Relaxed structures: Ta2S3

Films of Ta2S3 with (110) faces were cut to different thicknesses. Each has the bulk's composition, and bare surfaces. The in-plane lattice was held at the bulk's, and all atoms relaxed.

Ta2S3 (P21/m), relaxed in PBEsol:
{"group": "P2_1/m", "cell": {"a": 6.18, "b": 3.239, "c": 8.738, "beta": 102.58}, "sites": [["S", "2e", 0.0272, 0.25, 0.3443], ["S", "2e", 0.2683, 0.25, 0.9817], ["S", "2e", 0.4833, 0.25, 0.7025], ["Ta", "2e", 0.1182, 0.75, 0.1381], ["Ta", "2e", 0.3087, 0.75, 0.5071]]}

The (110) surface of Ta2S3 (P21/m), 5.7 Å film, relaxed in r2SCAN:
20
Lattice="8.8667 -0.0221 0 -1.3707 6.9133 0 0 0 18.3717" pbc="T T F"
S 3.248 3.253 6.718
S 2.631 6.643 6.861
S -0.433 6.174 7.271
S 0.028 2.646 7.45
Ta 2.135 1.312 7.703
Ta 1.563 4.641 7.799
S 5.441 5.334 8.153
S 5.874 1.72 8.465
Ta 8.042 0.535 8.556
Ta 4.07 3.611 9.198
Ta 3.418 6.375 9.173
Ta 0.817 2.538 9.816
S 2.985 1.353 9.907
S 2.047 4.652 10.219
Ta 5.925 5.345 10.572
Ta 6.724 1.761 10.669
S -0.035 0.448 10.922
S 7.921 3.812 11.101
S 4.857 3.343 11.511
S 4.24 6.733 11.654

The (110) surface of Ta2S3 (P21/m), 5.7 Å film, relaxed in PBEsol:
20
Lattice="8.7374 -0.0082 0 -1.34 6.8478 0 0 0 18.3717" pbc="T T F"
S 3.227 3.179 6.739
S 2.619 6.551 6.861
S -0.422 6.076 7.243
S 0.045 2.596 7.506
Ta 2.137 1.239 7.748
Ta 1.539 4.56 7.801
S 5.367 5.242 8.167
S 5.787 1.721 8.402
Ta 7.926 0.481 8.52
Ta 3.993 3.522 9.192
Ta 3.401 6.384 9.18
Ta 0.809 2.577 9.851
S 2.948 1.337 9.969
S 2.027 4.664 10.204
Ta 6.598 1.819 10.624
Ta 5.855 5.346 10.57
S -0.048 0.47 10.866
S 7.817 3.83 11.129
S 4.776 3.355 11.511
S 4.168 6.727 11.632

The (110) surface of Ta2S3 (P21/m), 8.6 Å film, relaxed in r2SCAN:
30
Lattice="8.8667 -0.0221 0 -1.3707 6.9133 0 0 0 21.2267" pbc="T T F"
Ta 3.6 4.947 6.675
S 5.287 3.44 6.836
S 5.966 0.103 6.965
Ta 1.048 1.087 7.031
S -1.077 5.891 7.413
S 8.281 2.593 7.615
S 1.916 4.599 8.238
S 3.009 1.199 8.323
Ta 7.899 0.497 8.772
Ta 4.066 3.53 8.929
Ta 3.434 6.323 9.035
Ta 1.102 2.426 9.396
S 5.851 1.699 9.959
S 5.408 5.291 9.998
S -0.431 4.108 10.502
S 0.419 0.534 10.725
S 2.076 6.243 11.228
S 3.004 2.921 11.268
Ta 7.753 2.194 11.831
Ta 4.05 5.21 12.192
Ta 4.789 1.09 12.297
Ta 0.956 4.123 12.455
S 5.846 3.421 12.903
S 6.939 0.021 12.989
S 0.574 2.027 13.611
S -0.305 5.665 13.814
Ta 7.807 3.533 14.195
S 2.889 4.517 14.262
S 3.568 1.18 14.391
Ta 3.885 6.587 14.552

The (110) surface of Ta2S3 (P21/m), 8.6 Å film, relaxed in PBEsol:
30
Lattice="8.7374 -0.0082 0 -1.34 6.8478 0 0 0 21.2267" pbc="T T F"
Ta 3.541 4.954 6.731
S 5.237 3.465 6.908
S 5.881 0.162 7.029
Ta 1.043 1.19 7.092
S -1.046 5.93 7.41
S 8.135 2.667 7.731
S 1.872 4.598 8.298
S 2.985 1.241 8.371
Ta 7.751 0.554 8.873
Ta 4.012 3.53 8.995
Ta 3.39 6.318 9.12
Ta 1.105 2.481 9.516
S 5.754 1.738 9.94
S 5.405 5.276 10.003
S -0.507 4.123 10.502
S 0.503 0.477 10.725
S 1.988 6.163 11.223
S 2.979 2.854 11.287
Ta 7.628 2.11 11.711
Ta 4.003 5.121 12.106
Ta 4.722 1.062 12.231
Ta 0.982 4.037 12.354
S 6.861 -0.006 12.928
S 5.748 3.351 12.856
S 0.598 1.924 13.495
S -0.298 5.517 13.817
Ta 7.691 3.401 14.135
S 2.853 4.429 14.198
S 3.496 1.126 14.318
Ta 3.852 6.485 14.496

The (110) surface of Ta2S3 (P21/m), 11.4 Å film, relaxed in r2SCAN:
40
Lattice="8.8667 -0.0221 0 -1.3707 6.9133 0 0 0 24.0818" pbc="T T F"
S 5.251 3.405 6.744
Ta 3.563 4.893 6.69
S 5.89 0.069 7.001
Ta 1.021 1.17 7.046
S -1.085 5.952 7.246
S 8.245 2.649 7.664
S 1.88 4.618 8.281
S 2.969 1.219 8.353
Ta 7.858 0.473 8.695
Ta 4.053 3.526 8.882
Ta 3.407 6.317 9.194
Ta 1.037 2.484 9.523
S 5.839 1.677 9.923
S 5.504 5.227 9.885
S -0.528 4.121 10.552
S 0.375 0.464 10.665
S 2.998 2.877 11.199
S 1.971 6.211 11.186
Ta 7.79 2.098 11.766
Ta 4.069 5.193 11.91
Ta 4.782 0.974 12.171
Ta 1.062 4.069 12.316
S 5.853 3.291 12.883
S 5.51 6.869 12.896
S -0.391 5.725 13.416
S 0.512 2.068 13.53
S 3.347 0.941 14.196
S 3.012 4.491 14.159
Ta 7.814 3.683 14.559
Ta 4.073 6.764 14.887
Ta 4.798 2.642 15.2
Ta 0.993 5.695 15.386
S 5.882 4.949 15.729
S 6.972 1.549 15.801
S 0.606 3.518 16.418
S 1.07 0.238 16.836
Ta 7.83 4.998 17.036
S 2.961 6.099 17.08
S 3.6 2.762 17.338
Ta 5.289 1.274 17.391

The (110) surface of Ta2S3 (P21/m), 11.4 Å film, relaxed in PBEsol:
40
Lattice="8.7374 -0.0082 0 -1.34 6.8478 0 0 0 24.0818" pbc="T T F"
Ta 3.509 4.852 6.747
S 5.204 3.379 6.84
S 5.816 0.082 7.066
Ta 1.037 1.258 7.088
S -1.017 5.975 7.299
S 8.107 2.703 7.747
S 2.949 1.228 8.418
S 1.845 4.614 8.358
Ta 7.724 0.526 8.778
Ta 4.005 3.509 8.966
Ta 3.361 6.313 9.251
Ta 1.026 2.506 9.593
S 5.752 1.716 9.936
S 5.47 5.22 9.907
S -0.541 4.131 10.588
S 0.43 0.447 10.689
S 2.973 2.831 11.236
S 1.923 6.165 11.224
Ta 7.667 2.078 11.727
Ta 4.023 5.124 11.915
Ta 4.709 1.001 12.166
Ta 1.064 4.047 12.355
S 5.759 3.293 12.846
S 5.469 6.807 12.857
S -0.436 5.686 13.393
S 0.535 2.002 13.494
S 2.979 4.408 14.146
S 3.262 0.904 14.174
Ta 7.706 3.619 14.489
Ta 4.03 6.659 14.831
Ta 4.726 2.615 15.115
Ta 1.008 5.599 15.304
S 6.887 1.51 15.723
S 5.783 4.897 15.663
S 0.625 3.422 16.334
S 1.011 0.158 16.783
Ta 7.695 4.867 16.994
S 2.916 6.042 17.016
S 3.527 2.745 17.242
Ta 5.223 1.272 17.335
